Relaxed point defects in LaSiSbO6 (P-6c2)

Each is one defect in a periodic cell, named by the atoms that it adds and removes. Nearby atoms may have rearranged, and its site needn't be the most stable one. Unless it was free, the lattice is the bulk crystal's, which may come from another functional.

One interstitial Sb atom (La8O48Sb9Si8, charge +2, atomic moments summing to 0.6 μB), loosely relaxed in r2SCAN:
73
Lattice="10.012 0 0 5.006 8.6707 0 0 0 10.4672" pbc="T T T"
O 4.322 1.538 0.907
O 6.496 2.946 0.865
O 4.214 4.169 0.862
O 6.924 0.016 1.023
O 9.211 1.739 1.048
O 1.556 2.667 1.015
O 6.576 5.949 1.035
O 13.948 7.136 1.034
O 6.889 8.498 1.04
O 9.618 4.242 1.104
O 11.56 6.241 1.084
O 8.89 6.942 1.065
La 0.004 0.003 2.612
Sb 4.543 2.903 2.615
La 11.841 4.411 2.612
La 7.667 4.461 2.612
La 10.21 8.218 2.613
O 9.62 4.243 4.128
O 11.56 6.242 4.149
O 6.924 0.016 4.21
O 9.211 1.74 4.184
O 1.556 2.666 4.218
O 6.576 5.949 4.199
O 8.89 6.942 4.168
O 13.948 7.137 4.198
O 6.888 8.497 4.193
O 4.322 1.536 4.326
O 6.496 2.946 4.369
O 4.212 4.169 4.372
Si 7.46 7.143 5.235
Sb 2.54 1.334 5.27
Sb 7.582 1.535 5.267
Si 10.117 2.875 5.259
Sb 4.917 5.81 5.261
Sb 10.017 5.797 5.33
Si 12.496 7.331 5.256
Si 5.047 2.898 5.507
O 10.904 1.663 6.305
O 8.657 2.843 6.273
O 10.762 4.239 6.266
O 8.311 5.917 6.28
O 13.266 6.081 6.275
O 6.021 7.068 6.286
O 11.004 7.195 6.292
O 8.143 8.438 6.279
O 13.149 8.622 6.297
O 6.002 1.791 6.433
O 3.587 2.578 6.4
O 5.468 4.301 6.433
La 4.99 0.067 7.857
La 2.601 4.327 7.857
La 7.469 4.289 7.855
La 5.014 8.661 7.856
O 6.002 1.791 9.267
O 3.587 2.579 9.301
O 5.469 4.302 9.268
O 10.905 1.663 9.395
O 8.657 2.841 9.426
O 10.76 4.239 9.433
O 8.311 5.919 9.42
O 13.267 6.081 9.426
O 6.021 7.069 9.415
O 11.004 7.193 9.408
O 8.142 8.439 9.422
O 13.148 8.621 9.403
Si 5.048 2.898 10.193
Sb 2.54 1.335 10.43
Sb 7.582 1.535 10.433
Si 10.117 2.875 10.44
Sb 4.919 5.81 10.439
Sb 10.016 5.797 10.371
Si 12.495 7.331 10.444
Si 7.46 7.143 10.466

O in place of one La atom (La7O49Sb8Si8, charge +1, atomic moments summing to 1.7 μB), loosely relaxed in r2SCAN:
72
Lattice="10.012 0 0 5.006 8.6707 0 0 0 10.4672" pbc="T T T"
Sb 2.537 1.377 0.032
Sb 7.433 1.384 0.036
Si 5.002 2.916 0.001
Si 7.513 7.189 0.021
Si 12.507 7.193 0.004
Sb 5.004 5.812 0.068
O 4.211 1.682 1.043
O 6.5 2.776 1.047
O 11.504 2.769 0.983
O 9.478 4.164 0.982
O 6.708 5.945 1.026
O 11.667 5.967 1.001
O 8.987 7.005 1.046
O 11.778 8.514 1.015
O 4.381 4.214 1.057
O 13.894 7.054 1.085
O 7.002 8.504 1.08
O 9.127 1.496 1.296
O 9.292 0.888 2.51
La 12.511 4.338 2.612
La 7.588 4.369 2.618
La 9.906 8.637 2.597
O 8.867 1.74 3.461
O 13.919 7.038 4.132
O 4.174 1.672 4.199
O 6.464 2.789 4.181
O 4.357 4.209 4.206
O 6.718 5.932 4.25
O 11.672 5.989 4.228
O 8.971 7.06 4.219
O 6.936 8.496 4.203
O 11.806 8.521 4.172
O 11.454 2.753 4.259
O 9.498 4.217 4.269
Sb 2.509 1.378 5.227
Sb 7.428 1.395 5.155
Si 4.984 2.904 5.246
Sb 5.006 5.8 5.191
Si 12.534 7.207 5.207
Sb 10.027 5.823 5.302
Si 7.499 7.192 5.256
Si 10.206 3.039 5.412
O 8.642 2.65 6.03
O 13.224 8.581 6.153
O 5.894 1.722 6.305
O 10.885 1.698 6.32
O 3.546 2.707 6.286
O 5.587 4.239 6.306
O 8.361 5.986 6.338
O 13.389 6.056 6.302
O 6.043 7.086 6.282
O 11.083 7.147 6.296
O 8.139 8.522 6.325
O 10.678 4.295 6.424
La 4.985 0.012 7.866
La 2.693 4.346 7.872
La 7.449 4.286 7.87
La 5.027 8.621 7.866
O 10.674 4.244 9.304
O 5.89 1.746 9.376
O 10.896 1.651 9.424
O 3.556 2.715 9.432
O 5.595 4.258 9.417
O 8.339 5.959 9.393
O 13.395 6.042 9.404
O 11.06 7.085 9.385
O 8.17 8.509 9.413
O 6.047 7.111 9.463
O 13.155 8.551 9.465
O 8.644 2.635 9.593
Si 10.192 2.977 10.331
Sb 10.018 5.77 10.404

O in place of one La atom (La7O49Sb8Si8, charge +3, atomic moments summing to 3.4 μB), loosely relaxed in r2SCAN:
72
Lattice="10.012 0 0 5.006 8.6707 0 0 0 10.4672" pbc="T T T"
Sb 2.508 1.456 0.002
Sb 7.479 1.482 0.001
O 4.167 1.685 1.022
O 6.466 2.821 1.018
O 11.516 2.819 0.987
O 4.335 4.227 1.001
O 9.422 4.233 1.024
O 6.697 5.931 0.957
O 11.701 6.054 1.031
O 8.945 7.086 1.014
O 6.812 8.484 1.026
O 11.831 8.599 1.009
O 9.156 1.882 1.146
O 13.891 7.077 1.122
La 4.963 0.007 2.609
La 12.488 4.292 2.629
La 7.526 4.396 2.613
O 14.562 8.4 3.457
O 9.118 0.885 3.831
O 4.215 1.767 4.142
O 4.455 4.295 4.122
O 6.708 6.05 4.146
O 9.019 7.027 4.14
O 13.939 7.241 4.09
O 7.057 8.567 4.099
O 11.444 2.746 4.232
O 6.544 2.75 4.157
O 9.461 4.143 4.246
O 11.703 5.988 4.27
O 11.714 8.484 4.296
Sb 2.564 1.413 5.18
Sb 7.397 1.37 5.232
Si 5.009 2.945 5.206
Sb 5.099 5.809 5.192
Si 7.555 7.266 5.164
Sb 9.989 5.769 5.255
Si 12.38 7.219 5.349
Si 10.214 3 5.406
O 8.681 2.569 6.05
O 3.544 2.81 6.215
O 8.309 6.004 6.246
O 13.432 6.086 6.171
O 6.051 7.188 6.201
O 10.956 1.7 6.322
O 5.851 1.768 6.313
O 5.655 4.262 6.252
O 8.2 8.548 6.265
O 13.084 8.545 6.298
O 10.62 4.276 6.423
O 11.016 7.028 6.39
La 0.021 0.023 7.816
La 7.523 4.295 7.814
La 2.625 4.362 7.847
La 4.937 0.04 7.861
O 5.581 4.242 9.34
O 5.869 1.719 9.381
O 3.538 2.721 9.37
O 8.569 2.763 9.411
O 10.673 4.241 9.384
O 8.368 6.013 9.353
O 13.377 6.092 9.409
O 11.054 7.135 9.399
O 8.086 8.555 9.427
O 10.801 1.632 9.5
O 6.012 7.165 9.478
O 13.241 8.584 9.523
Si 4.994 2.901 10.421
Si 10.067 2.946 10.419
Sb 10.027 5.799 10.418
Si 7.518 7.163 10.422
Si 12.468 7.281 10.441
Sb 5.007 5.758 10.45

O in place of one La atom (La7O49Sb8Si8, charge -1), loosely relaxed in r2SCAN:
72
Lattice="10.012 0 0 5.006 8.6707 0 0 0 10.4672" pbc="T T T"
Sb 2.471 1.408 0.044
Sb 7.556 1.482 0.025
Si 7.523 7.25 0.023
Sb 5.077 5.762 0.124
O 4.18 1.671 1.018
O 9.158 1.793 1.039
O 6.457 2.782 1.03
O 11.516 2.833 0.989
O 9.437 4.265 1.005
O 6.774 5.936 1.046
O 11.624 6.082 0.996
O 9.028 7.102 0.977
O 11.839 8.57 0.99
O 4.365 4.193 1.065
O 6.98 8.523 1.061
O 13.986 6.933 1.436
La 7.621 4.218 2.613
La 12.454 4.377 2.61
O 4.45 7.635 2.618
La 9.939 8.65 2.606
O 13.962 6.909 3.795
O 4.163 1.656 4.198
O 9.156 1.807 4.169
O 6.445 2.772 4.179
O 11.514 2.84 4.236
O 4.356 4.178 4.162
O 9.432 4.274 4.213
O 6.761 5.928 4.183
O 11.611 6.081 4.207
O 9.011 7.112 4.242
O 6.941 8.515 4.177
O 11.845 8.567 4.204
Sb 5.068 5.74 5.108
Sb 2.456 1.403 5.178
Sb 7.556 1.476 5.179
Si 4.985 2.855 5.226
Si 10.012 2.897 5.224
Si 7.509 7.246 5.205
Sb 9.993 5.789 5.303
Si 12.383 7.29 5.253
O 13.388 6.092 6.055
O 5.997 7.082 6.203
O 13.186 8.553 6.199
O 5.887 1.692 6.266
O 10.835 1.685 6.271
O 3.526 2.705 6.287
O 8.538 2.798 6.306
O 5.556 4.229 6.275
O 10.663 4.242 6.324
O 8.332 6.035 6.317
O 11.038 7.118 6.349
O 8.079 8.561 6.329
La 0.047 0.005 7.839
La 4.924 0.107 7.837
La 2.575 4.317 7.84
La 7.472 4.314 7.84
O 11.035 7.107 9.32
O 5.89 1.714 9.406
O 10.849 1.677 9.417
O 3.529 2.724 9.406
O 8.55 2.799 9.371
O 10.673 4.233 9.363
O 5.562 4.251 9.417
O 8.332 6.029 9.374
O 8.101 8.565 9.368
O 6.007 7.107 9.503
O 13.17 8.563 9.458
O 13.405 6.115 9.629
Sb 9.999 5.777 10.379
Si 12.376 7.296 10.407
Si 4.993 2.874 10.457
Si 10.019 2.885 10.461

O in place of one La atom (La7O49Sb8Si8, charge -3), loosely relaxed in r2SCAN:
72
Lattice="10.012 0 0 5.006 8.6707 0 0 0 10.4672" pbc="T T T"
Si 5.075 2.864 0.035
Sb 5.043 5.816 0.022
Si 7.53 7.281 0.029
Sb 2.502 1.447 0.084
Si 9.998 2.921 0.069
Sb 7.645 1.306 0.197
O 11.687 5.94 0.877
O 11.603 8.432 0.859
O 11.532 2.886 1.025
O 9.426 4.353 1.038
O 6.715 6.01 1.03
O 9.04 7.09 0.977
O 13.817 7.154 0.97
O 4.176 1.745 1.105
O 6.479 2.708 1.117
O 4.422 4.279 1.086
O 7.081 8.557 1.117
O 14.172 8.64 1.133
O 9.082 2.097 1.278
La 7.585 4.257 2.602
La 12.521 4.379 2.641
La 9.919 8.635 2.612
O 4.207 1.651 4.228
O 9.222 1.729 4.235
O 6.501 2.763 4.207
O 4.384 4.167 4.218
O 9.396 4.218 4.246
O 11.599 5.989 4.194
O 8.973 7.049 4.219
O 13.885 6.958 4.163
O 6.959 8.516 4.232
O 11.832 8.537 4.194
O 11.548 2.827 4.284
O 6.698 5.937 4.257
Sb 2.509 1.387 5.231
Sb 7.583 1.404 5.175
Sb 4.985 5.786 5.213
Si 12.51 7.188 5.202
Si 5.041 2.867 5.257
Si 10.03 2.865 5.261
Sb 9.987 5.771 5.301
Si 7.49 7.215 5.254
O 13.165 8.509 6.244
O 5.936 1.693 6.288
O 10.905 1.696 6.348
O 3.586 2.679 6.326
O 5.613 4.222 6.308
O 10.618 4.219 6.345
O 8.327 5.989 6.334
O 13.325 5.953 6.311
O 6.008 7.102 6.302
O 11.046 7.107 6.283
O 8.165 8.531 6.349
O 8.566 2.707 6.355
La 2.526 4.274 7.85
La 9.976 0.036 7.875
La 5.052 0.105 7.883
La 7.516 4.214 7.887
O 11.036 6.956 9.207
O 12.987 8.516 9.288
O 10.562 4.174 9.354
O 8.297 6.032 9.378
O 13.415 5.988 9.369
O 8.156 8.601 9.4
O 10.826 1.647 9.541
O 5.938 1.71 9.485
O 3.575 2.743 9.456
O 8.553 2.652 9.463
O 5.659 4.238 9.464
O 6.025 7.185 9.475
Si 12.411 7.177 10.296
Sb 9.986 5.775 10.356

O in place of one La atom (La7O49Sb8Si8, charge -5), loosely relaxed in r2SCAN:
72
Lattice="10.012 0 0 5.006 8.6707 0 0 0 10.4672" pbc="T T T"
Sb 5.055 5.811 0.001
O 6.516 2.855 0.822
O 6.762 5.924 0.95
O 9.056 7.078 0.946
O 11.83 8.497 0.911
O 4.236 1.691 0.971
O 9.192 1.71 0.98
O 11.554 2.767 0.972
O 4.415 4.207 1.005
O 9.42 4.186 1.003
O 11.679 5.946 1.011
O 13.947 7.033 0.998
O 7.007 8.493 0.962
La 5.125 0.075 2.634
La 2.563 4.313 2.613
La 7.482 4.014 2.665
O 6.866 1.711 3.057
O 7.178 8.54 4.102
O 4.33 1.815 4.217
O 11.598 2.772 4.241
O 9.44 4.106 4.221
O 6.713 6 4.195
O 9.099 6.963 4.17
O 13.899 7.087 4.244
O 9.302 1.607 4.252
O 4.401 4.28 4.274
O 11.74 5.828 4.299
O 11.671 8.334 4.392
O 6.676 3.339 4.814
Sb 7.494 1.437 4.958
Si 7.614 7.21 5.147
Sb 2.636 1.394 5.178
Sb 5.034 5.9 5.22
Si 10.066 2.74 5.275
Sb 10.046 5.646 5.261
Si 12.523 7.181 5.324
Si 5.067 3.017 5.405
O 6.131 7.216 6.218
O 8.335 8.508 6.233
O 1.012 1.587 6.291
O 5.905 1.712 6.288
O 3.571 2.712 6.334
O 10.652 4.105 6.338
O 8.356 5.937 6.257
O 13.039 8.599 6.286
O 8.663 2.556 6.365
O 13.442 6.122 6.411
O 11.073 6.871 6.417
O 5.358 4.4 6.545
La 7.495 4.152 7.7
La 9.942 0.036 7.766
La 2.593 4.359 7.819
La 10.149 8.636 7.799
O 5.907 1.676 9.329
O 8.584 2.712 9.323
O 5.585 4.247 9.335
O 8.383 5.957 9.328
O 8.226 8.538 9.312
O 10.897 1.637 9.375
O 3.557 2.726 9.37
O 10.678 4.169 9.377
O 13.397 5.979 9.372
O 11.104 6.993 9.353
O 6.071 7.108 9.363
O 13.138 8.523 9.361
Sb 2.537 1.373 10.442
Si 10.041 2.835 10.435
Si 5.036 2.899 10.361
Sb 10.024 5.721 10.41
Si 7.565 7.195 10.414
Si 12.552 7.165 10.438
Sb 7.566 1.41 10.464

O in place of one La atom (La7O49Sb8Si8, charge +2, atomic moments summing to 2.6 μB), loosely relaxed in r2SCAN:
72
Lattice="10.012 0 0 5.006 8.6707 0 0 0 10.4672" pbc="T T T"
Sb 2.54 1.377 0.027
Sb 7.438 1.393 0.036
Si 5.001 2.905 0.002
Si 7.526 7.174 0.029
Si 12.499 7.198 0
Sb 5.017 5.788 0.081
O 4.203 1.671 1.047
O 11.501 2.759 0.982
O 9.492 4.166 0.988
O 6.717 5.932 1.034
O 11.689 5.976 1.008
O 11.786 8.514 1.012
O 6.491 2.768 1.053
O 4.37 4.208 1.063
O 8.986 7.016 1.054
O 13.933 7.124 1.079
O 6.945 8.495 1.075
O 9.139 1.476 1.286
O 9.267 0.894 2.513
La 12.481 4.297 2.616
La 7.59 4.351 2.618
La 9.959 8.639 2.599
O 8.836 1.766 3.435
O 13.95 7.095 4.127
O 4.158 1.659 4.2
O 6.451 2.776 4.18
O 4.346 4.201 4.196
O 6.727 5.917 4.247
O 11.68 5.999 4.218
O 8.959 7.076 4.215
O 6.86 8.479 4.217
O 11.813 8.524 4.172
O 11.438 2.728 4.258
O 9.508 4.222 4.264
Sb 2.515 1.39 5.246
Sb 7.427 1.397 5.163
Si 4.982 2.899 5.247
Sb 5.005 5.783 5.167
Si 12.529 7.213 5.201
Sb 10.034 5.828 5.292
Si 7.514 7.164 5.259
Si 10.201 3.04 5.417
O 8.64 2.656 6.037
O 13.234 8.58 6.146
O 6.034 7.109 6.245
O 5.889 1.718 6.307
O 10.885 1.695 6.325
O 3.548 2.717 6.29
O 5.591 4.245 6.298
O 8.364 5.984 6.337
O 13.397 6.066 6.278
O 11.089 7.148 6.29
O 8.125 8.516 6.309
O 10.68 4.299 6.421
La 4.976 0.014 7.867
La 7.456 4.275 7.874
La 2.695 4.359 7.877
La 5.021 8.63 7.873
O 10.679 4.251 9.306
O 5.89 1.736 9.378
O 10.901 1.653 9.418
O 3.558 2.712 9.431
O 5.6 4.253 9.421
O 8.342 5.959 9.402
O 13.412 6.055 9.427
O 11.067 7.082 9.385
O 8.161 8.501 9.425
O 6.043 7.12 9.492
O 13.163 8.55 9.475
O 8.649 2.639 9.586
Si 10.194 2.981 10.323
Sb 10.026 5.773 10.417

O in place of one La atom (La7O49Sb8Si8, charge +4, atomic moments summing to 2.5 μB), loosely relaxed in r2SCAN:
72
Lattice="10.012 0 0 5.006 8.6707 0 0 0 10.4672" pbc="T T T"
Sb 7.475 1.479 0.012
Sb 5.017 5.753 -0.001
O 4.15 1.676 1.019
O 6.444 2.799 1.036
O 11.505 2.8 0.996
O 4.333 4.223 1.012
O 9.439 4.261 1.035
O 6.718 5.925 0.953
O 11.711 6.06 1.029
O 8.95 7.119 0.997
O 6.791 8.472 1.005
O 11.838 8.592 1.008
O 13.922 7.108 1.112
O 9.121 1.924 1.17
La 5.01 0.018 2.573
La 12.47 4.288 2.604
La 7.529 4.374 2.588
O 14.671 8.386 3.507
O 9.17 0.876 3.807
O 6.51 2.727 4.143
O 4.43 4.269 4.133
O 13.982 7.239 4.075
O 7.081 8.528 4.062
O 4.17 1.734 4.155
O 11.421 2.718 4.222
O 9.473 4.17 4.223
O 6.709 6.022 4.163
O 8.986 7.075 4.166
O 11.703 6.01 4.255
O 11.749 8.489 4.273
Sb 7.386 1.374 5.233
Sb 2.552 1.468 5.236
Si 5.005 2.931 5.21
Sb 5.086 5.778 5.194
Sb 9.999 5.783 5.244
Si 7.55 7.185 5.225
Si 12.385 7.232 5.346
Si 10.193 3.017 5.391
O 8.658 2.597 6.022
O 3.547 2.825 6.242
O 13.426 6.091 6.161
O 6.042 7.193 6.172
O 8.159 8.549 6.22
O 5.834 1.75 6.309
O 10.92 1.691 6.308
O 5.659 4.25 6.255
O 8.328 5.993 6.271
O 13.098 8.555 6.283
O 10.631 4.283 6.403
O 11.015 7.047 6.377
La 0.003 0.005 7.847
La 7.515 4.276 7.848
La 4.945 0.04 7.886
La 2.608 4.393 7.884
O 8.378 6.021 9.347
O 5.869 1.716 9.383
O 3.535 2.73 9.368
O 8.562 2.772 9.438
O 5.589 4.237 9.358
O 10.67 4.242 9.39
O 13.395 6.1 9.415
O 11.072 7.133 9.391
O 8.075 8.56 9.401
O 10.79 1.642 9.492
O 6.016 7.155 9.476
O 13.238 8.59 9.523
Sb 2.5 1.459 10.449
Si 4.987 2.896 10.426
Si 10.063 2.956 10.432
Sb 10.035 5.811 10.418
Si 7.528 7.161 10.403
Si 12.481 7.276 10.441

O in place of one La atom (La7O49Sb8Si8, charge -2, atomic moments summing to 0.9 μB), loosely relaxed in r2SCAN:
72
Lattice="10.012 0 0 5.006 8.6707 0 0 0 10.4672" pbc="T T T"
Sb 2.48 1.423 0.036
Sb 7.536 1.48 0.029
Si 10.005 2.885 0.004
Sb 5.091 5.767 0.004
Si 7.549 7.263 0.003
O 9.15 1.781 1.028
O 6.456 2.8 1.038
O 11.504 2.826 0.999
O 4.387 4.26 1.047
O 9.417 4.265 1.036
O 6.742 5.971 1.009
O 11.68 6.048 1.007
O 9.036 7.097 1.007
O 6.994 8.53 1.038
O 11.804 8.565 0.971
O 4.166 1.717 1.056
O 13.973 7.128 1.098
O 14.391 7.995 2.058
La 7.557 4.291 2.646
La 12.486 4.324 2.642
La 9.956 8.659 2.635
O 4.155 1.68 4.18
O 9.154 1.752 4.191
O 6.452 2.749 4.168
O 11.495 2.814 4.24
O 4.364 4.2 4.186
O 9.392 4.241 4.219
O 6.707 5.939 4.237
O 11.646 5.97 4.228
O 13.9 7.019 4.212
O 9.003 7.062 4.21
O 6.958 8.507 4.191
O 11.81 8.522 4.23
Sb 2.468 1.396 5.191
Sb 7.537 1.419 5.178
Si 4.995 2.876 5.227
Si 9.988 2.863 5.228
Sb 4.992 5.793 5.202
Si 7.503 7.226 5.219
Si 12.516 7.202 5.239
Sb 10.011 5.767 5.289
O 5.87 1.688 6.259
O 10.844 1.664 6.281
O 3.526 2.712 6.28
O 8.521 2.747 6.313
O 5.594 4.217 6.274
O 10.611 4.201 6.33
O 8.354 6.028 6.315
O 13.367 5.997 6.348
O 6.036 7.086 6.284
O 11.06 7.07 6.322
O 13.132 8.548 6.281
O 8.136 8.555 6.316
La 10.013 0.005 7.823
La 4.991 0.05 7.812
La 2.533 4.309 7.835
La 7.501 4.317 7.808
O 11.056 7.076 9.345
O 5.867 1.703 9.425
O 10.849 1.677 9.419
O 3.534 2.749 9.432
O 8.534 2.796 9.377
O 5.6 4.224 9.386
O 10.64 4.222 9.39
O 8.364 6.04 9.389
O 6.051 7.121 9.437
O 8.16 8.583 9.376
O 13.137 8.576 9.429
O 13.407 6.08 9.523
Sb 10.02 5.773 10.42
Si 12.43 7.279 10.409
Si 4.996 2.883 10.466

O in place of one La atom (La7O49Sb8Si8, charge -4, atomic moments summing to 0.9 μB), loosely relaxed in r2SCAN:
72
Lattice="10.012 0 0 5.006 8.6707 0 0 0 10.4672" pbc="T T T"
Sb 5.035 5.83 0.006
O 6.528 2.901 0.829
O 4.259 1.693 0.982
O 9.185 1.758 1.004
O 11.564 2.78 0.98
O 4.407 4.221 1.001
O 9.461 4.222 1.012
O 6.756 5.937 0.952
O 11.69 5.996 1.029
O 9.05 7.067 0.985
O 13.961 7.072 1.005
O 7.022 8.504 0.986
O 11.841 8.554 0.958
La 5.038 0 2.633
La 7.568 4.179 2.58
La 2.547 4.317 2.619
O 6.905 1.734 3.073
O 7.137 8.507 4.124
O 4.271 1.76 4.186
O 9.43 4.115 4.216
O 6.728 5.956 4.195
O 9.085 6.958 4.186
O 13.905 7.042 4.237
O 9.313 1.581 4.263
O 11.574 2.771 4.263
O 4.337 4.244 4.267
O 11.724 5.823 4.308
O 11.716 8.326 4.355
O 6.565 3.18 4.507
Sb 7.542 1.369 5.011
Sb 2.582 1.372 5.191
Sb 5.039 5.845 5.201
Si 7.594 7.192 5.172
Si 10.043 2.753 5.27
Si 5.022 2.947 5.325
Sb 10.038 5.647 5.282
Si 12.532 7.135 5.315
O 5.914 1.676 6.207
O 6.113 7.159 6.226
O 0.964 1.594 6.316
O 8.573 2.617 6.306
O 3.581 2.681 6.326
O 8.356 5.942 6.276
O 8.293 8.501 6.258
O 13.071 8.543 6.3
O 10.615 4.1 6.359
O 5.526 4.3 6.402
O 13.452 6.037 6.398
O 11.082 6.881 6.416
La 7.523 4.224 7.801
La 2.575 4.331 7.839
La 10.138 8.662 7.799
La 14.983 8.662 7.8
O 5.926 1.713 9.326
O 8.612 2.74 9.333
O 5.568 4.277 9.324
O 8.235 8.543 9.336
O 10.909 1.649 9.391
O 3.566 2.726 9.377
O 10.692 4.198 9.383
O 8.403 5.984 9.354
O 13.385 6.012 9.373
O 6.086 7.111 9.375
O 11.102 7.061 9.383
O 13.15 8.557 9.384
Si 5.039 2.917 10.371
Si 10.063 2.85 10.445
Sb 10.055 5.755 10.417
Si 7.568 7.212 10.429
Sb 2.552 1.384 10.46
Sb 7.572 1.446 10.464
Si 12.561 7.213 10.46

O in place of one Si atom (La8O49Sb8Si7, charge -2), loosely relaxed in r2SCAN:
72
Lattice="10.012 0 0 5.006 8.6707 0 0 0 10.4672" pbc="T T T"
Si 4.862 2.918 0.048
Si 12.585 7.363 0.003
Sb 10.148 5.775 0.098
O 10.005 2.499 0.459
O 6.832 8.478 0.909
O 4.262 4.305 1.043
O 6.697 5.971 1.046
O 9.014 7.185 1.043
O 14.121 7.251 0.985
O 6.989 0.032 1.102
O 3.941 1.744 1.085
O 6.324 2.796 1.077
O 11.866 6.182 1.067
O 11.263 2.363 1.196
O 8.937 1.937 1.338
O 9.803 4.711 1.678
La 7.672 4.306 2.534
La 12.301 4.333 2.528
La 0.067 0.017 2.611
La 4.996 0.028 2.559
O 11.439 2.692 4.139
O 6.703 5.964 4.14
O 13.999 7.126 4.147
O 6.943 8.513 4.126
O 4.145 1.658 4.17
O 9.107 1.662 4.151
O 6.438 2.75 4.159
O 4.308 4.208 4.152
O 9.369 4.173 4.244
O 11.7 5.984 4.195
O 9.019 7.053 4.177
O 11.847 8.526 4.193
Sb 2.487 1.413 5.221
Sb 7.463 1.442 5.22
Si 9.981 2.835 5.233
Si 4.962 2.885 5.199
Sb 10.038 5.726 5.24
Sb 5.01 5.753 5.155
Si 7.543 7.182 5.197
Si 12.527 7.218 5.225
O 10.788 1.574 6.171
O 5.594 4.207 6.233
O 13.407 6.051 6.25
O 6.071 7.052 6.206
O 8.138 8.527 6.245
O 5.81 1.678 6.267
O 3.502 2.739 6.253
O 8.519 2.737 6.262
O 10.664 4.151 6.261
O 8.387 6.011 6.274
O 11.076 7.027 6.297
O 13.09 8.56 6.265
La 5 8.584 7.833
La 7.474 4.371 7.887
La 12.487 4.373 7.899
La 10.048 8.626 7.857
O 1.172 1.473 8.891
O 8.22 2.805 9.249
O 6.169 6.964 9.335
O 8.16 0.028 9.447
O 5.531 4.204 9.431
O 10.841 4.495 9.352
O 13.435 6.19 9.373
O 8.271 8.447 9.403
O 5.648 1.635 9.509
O 3.447 2.82 9.47
O 8.446 5.905 9.539
O 11.081 7.256 9.528
Sb 2.435 1.34 10.28
Sb 7.404 1.577 10.403
Sb 5.026 5.805 10.461
Si 7.595 7.152 10.45

O in place of one Si atom (La8O49Sb8Si7, charge -4), loosely relaxed in r2SCAN:
72
Lattice="10.012 0 0 5.006 8.6707 0 0 0 10.4672" pbc="T T T"
Sb 2.492 1.607 0.004
Si 7.48 7.369 0.002
O 9.222 1.597 0.779
O 6.607 2.705 0.865
O 1.824 0.011 1.001
O 4.275 1.657 1.001
O 11.593 5.991 1.004
O 6.651 6.15 1.044
O 8.979 7.264 0.989
O 11.945 8.545 0.99
O 4.603 4.206 1.091
O 13.926 6.96 1.085
O 9.216 4.509 1.153
O 1.78 2.805 1.283
O 8.821 1.939 2.159
La 5.082 0.024 2.525
La 7.514 4.272 2.501
La 9.948 0.025 2.574
La 2.592 4.384 2.552
O 9.38 4.21 4.132
O 11.653 6.048 4.142
O 8.957 7.143 4.137
O 4.203 1.682 4.164
O 6.516 2.695 4.185
O 11.516 2.819 4.173
O 4.459 4.208 4.215
O 6.655 6.044 4.212
O 13.988 7.048 4.22
O 11.96 8.55 4.185
O 6.871 8.601 4.174
O 9.307 1.542 4.384
Sb 2.536 1.487 5.192
Si 10.042 2.916 5.197
Sb 9.984 5.803 5.151
Si 7.476 7.258 5.213
Sb 7.558 1.416 5.271
Si 5.073 2.883 5.252
Sb 5.024 5.764 5.313
Si 12.531 7.189 5.253
O 8.565 2.833 6.201
O 10.613 4.272 6.192
O 8.363 6.068 6.245
O 11.028 7.102 6.231
O 8.127 8.585 6.244
O 5.87 1.639 6.277
O 10.958 1.822 6.302
O 3.6 2.754 6.27
O 5.738 4.202 6.291
O 13.316 5.939 6.282
O 6.028 7.161 6.291
O 13.134 8.519 6.326
La 10.044 0.278 7.947
La 9.95 8.609 7.866
La 12.266 4.129 7.964
La 7.798 4.299 7.952
O 8.367 2.21 8.745
O 10.237 4.604 8.925
O 1.275 1.898 9.014
O 5.781 1.594 9.357
O 5.782 4.246 9.411
O 8.233 6.195 9.405
O 11.024 7.148 9.439
O 5.946 7.23 9.44
O 13.2 8.344 9.406
O 8.13 8.666 9.432
O 3.656 2.898 9.48
O 13.31 5.84 9.473
Sb 7.543 1.351 10.235
Si 5.1 2.87 10.437
Sb 5.04 5.777 10.427
Sb 9.905 5.781 10.417
Si 12.489 7.131 10.46

O in place of one Si atom (La8O49Sb8Si7, charge -1, atomic moments summing to 0.9 μB), loosely relaxed in r2SCAN:
72
Lattice="10.012 0 0 5.006 8.6707 0 0 0 10.4672" pbc="T T T"
Si 4.875 2.901 0.03
Si 12.586 7.344 0.014
O 10.034 2.696 0.627
O 4.295 4.279 1.045
O 6.69 5.954 1.036
O 14.096 7.19 1.01
O 6.872 8.471 0.967
O 7.026 0.035 1.105
O 3.961 1.736 1.088
O 6.355 2.78 1.052
O 11.805 6.16 1.069
O 9.02 7.108 1.055
O 9.019 1.871 1.277
O 11.288 2.394 1.271
O 9.701 4.61 1.52
La 5.013 0.028 2.564
La 7.525 4.306 2.596
La 12.429 4.36 2.585
La 5.071 8.631 2.635
O 9.131 1.665 4.138
O 11.46 2.724 4.137
O 6.68 5.991 4.141
O 6.928 8.525 4.142
O 4.15 1.664 4.167
O 6.438 2.744 4.155
O 4.335 4.217 4.154
O 9.376 4.198 4.189
O 11.696 5.999 4.181
O 9.009 7.075 4.166
O 13.991 7.107 4.156
O 11.861 8.534 4.184
Sb 2.49 1.429 5.215
Sb 7.485 1.442 5.212
Si 4.974 2.878 5.209
Si 9.992 2.859 5.208
Sb 10.028 5.743 5.222
Sb 5.009 5.761 5.189
Si 7.539 7.201 5.205
Si 12.52 7.222 5.227
O 10.809 1.617 6.19
O 8.527 2.761 6.229
O 5.603 4.206 6.236
O 10.658 4.175 6.234
O 6.072 7.06 6.224
O 5.83 1.681 6.26
O 3.518 2.742 6.254
O 8.379 6.019 6.258
O 13.394 6.049 6.26
O 11.068 7.041 6.282
O 8.13 8.543 6.252
O 13.099 8.561 6.261
La 5.005 8.613 7.835
La 10.033 8.636 7.829
La 7.49 4.358 7.866
La 12.493 4.367 7.878
O 1.027 1.461 9.095
O 8.252 2.782 9.227
O 10.81 4.477 9.306
O 5.525 4.189 9.412
O 13.406 6.151 9.391
O 6.144 6.986 9.358
O 8.256 8.448 9.416
O 13.18 8.662 9.443
O 5.651 1.622 9.493
O 3.434 2.797 9.466
O 8.426 5.929 9.497
O 11.088 7.28 9.511
Sb 2.444 1.327 10.314
Sb 7.417 1.556 10.362
Sb 5.019 5.788 10.445
Sb 10.146 5.802 10.464
Si 7.577 7.141 10.457
